Relaxed structures: Im-3m Nb(110) on F-43m TiNiSn(110)

6 cells of Nb(110) on 2 of TiNiSn(110), with [1-1-1] along [001]; the film is strained by +3.3% and +3.3% in the plane and −4.8% along its normal. The learned potential PET-MAD placed the film on the substrate, for up to three pairs of terminations. DFT then relaxed up to 6 Å on each side of the interface, with the rest of the substrate held and the rest of the film rigid, and the same atoms of each slab alone.

The interface (Nb30Ni22Sn22Ti22), relaxed in r2SCAN+rVV10:
96
Lattice="0 5.8931 0 -8.3341 0 0 0 0 46.08" pbc="T T F"
Sn -8.333 2.871 6.976
Sn -4.166 2.871 6.976
Ni -6.25 4.353 7.251
Ni -2.083 4.353 7.251
Ti -8.333 5.792 7.264
Ti -4.166 5.792 7.264
Sn -6.25 0.012 9.239
Sn -2.083 0.012 9.239
Ni -4.167 1.463 9.199
Ni 0 1.463 9.199
Ti -6.248 2.945 9.168
Ti -2.081 2.945 9.168
Ti -8.333 0.003 11.297
Ti -4.166 0.003 11.297
Sn -4.167 2.948 11.275
Sn 0 2.948 11.275
Ni -6.25 4.418 11.294
Ni -2.083 4.418 11.294
Sn -6.251 0 13.36
Sn -2.084 0 13.36
Ni -4.167 1.473 13.36
Ni 0 1.473 13.36
Ti -6.251 2.947 13.36
Ti -2.084 2.947 13.36
Ti -4.167 0 15.443
Ti 0 0 15.443
Sn -4.167 2.947 15.443
Sn 0 2.947 15.443
Ni -6.251 4.42 15.443
Ni -2.084 4.42 15.443
Sn -6.251 0 17.527
Sn -2.084 0 17.527
Ni -4.167 1.473 17.527
Ni 0 1.473 17.527
Ti -6.251 2.947 17.527
Ti -2.084 2.947 17.527
Ti -4.167 0 19.61
Ti 0 0 19.61
Sn -4.167 2.947 19.61
Sn 0 2.947 19.61
Ni -6.251 4.42 19.61
Ni -2.084 4.42 19.61
Sn -6.251 0 21.694
Sn -2.084 0 21.694
Ni -4.167 1.473 21.694
Ni 0 1.473 21.694
Ti -6.251 2.947 21.694
Ti -2.084 2.947 21.694
Ti -8.331 0.008 23.773
Sn -4.168 2.951 23.765
Sn 0 2.958 23.765
Ni -6.252 4.423 23.782
Ni -2.082 4.419 23.777
Ti -4.166 5.89 23.781
Ni -4.155 1.451 25.807
Ni -0.003 1.503 25.837
Sn -6.265 0.017 25.863
Ti -2.093 2.937 25.854
Ti -6.249 2.982 25.857
Sn -2.056 5.88 25.856
Ti -4.12 5.681 27.843
Ti -0.016 0.039 27.943
Sn -4.216 2.734 27.951
Sn -0.004 2.919 27.963
Ni -2.089 4.42 28.035
Ni -6.253 4.515 28.047
Nb -5.343 0.778 30.182
Nb -2.441 2.803 30.22
Nb -5.308 3.828 30.343
Nb -8.098 4.663 30.321
Nb -2.49 5.771 30.33
Nb -8.13 1.607 30.472
Nb -3.92 1.774 32.491
Nb -6.662 2.732 32.55
Nb -1.153 3.718 32.533
Nb -3.901 4.721 32.533
Nb -6.668 5.674 32.543
Nb -1.165 0.759 32.58
Nb -5.303 0.769 34.737
Nb -8.081 1.751 34.737
Nb -2.525 2.733 34.737
Nb -5.303 3.716 34.737
Nb -8.081 4.698 34.737
Nb -2.525 5.68 34.737
Nb -1.138 0.768 36.993
Nb -3.916 1.75 36.993
Nb -6.694 2.732 36.993
Nb -1.138 3.715 36.993
Nb -3.916 4.697 36.993
Nb -6.694 5.679 36.993
Nb -5.308 0.764 39.119
Nb -8.085 1.746 39.119
Nb -2.529 2.728 39.119
Nb -5.308 3.71 39.119
Nb -8.085 4.693 39.119
Nb -2.529 5.675 39.119

The strained slab of Im-3m Nb(110) alone (Nb30), relaxed in r2SCAN+rVV10:
30
Lattice="0 5.8931 0 -8.3341 0 0 0 0 22.4" pbc="T T F"
Nb -5.304 0.776 6.858
Nb -8.083 1.758 6.858
Nb -2.527 2.739 6.857
Nb -5.305 3.72 6.858
Nb -8.084 4.703 6.858
Nb -2.527 5.686 6.858
Nb -1.133 0.777 8.982
Nb -3.911 1.759 8.982
Nb -6.689 2.742 8.982
Nb -1.133 3.724 8.982
Nb -3.911 4.706 8.982
Nb -6.689 5.688 8.981
Nb -5.296 0.78 11.201
Nb -8.074 1.762 11.201
Nb -2.518 2.745 11.201
Nb -5.296 3.727 11.201
Nb -8.074 4.709 11.201
Nb -2.518 5.691 11.201
Nb -1.131 0.779 13.457
Nb -3.909 1.761 13.457
Nb -6.687 2.744 13.457
Nb -1.131 3.726 13.457
Nb -3.909 4.708 13.457
Nb -6.687 5.69 13.457
Nb -5.3 0.775 15.584
Nb -8.078 1.757 15.584
Nb -2.522 2.739 15.584
Nb -5.3 3.722 15.584
Nb -8.078 4.704 15.584
Nb -2.522 5.686 15.584
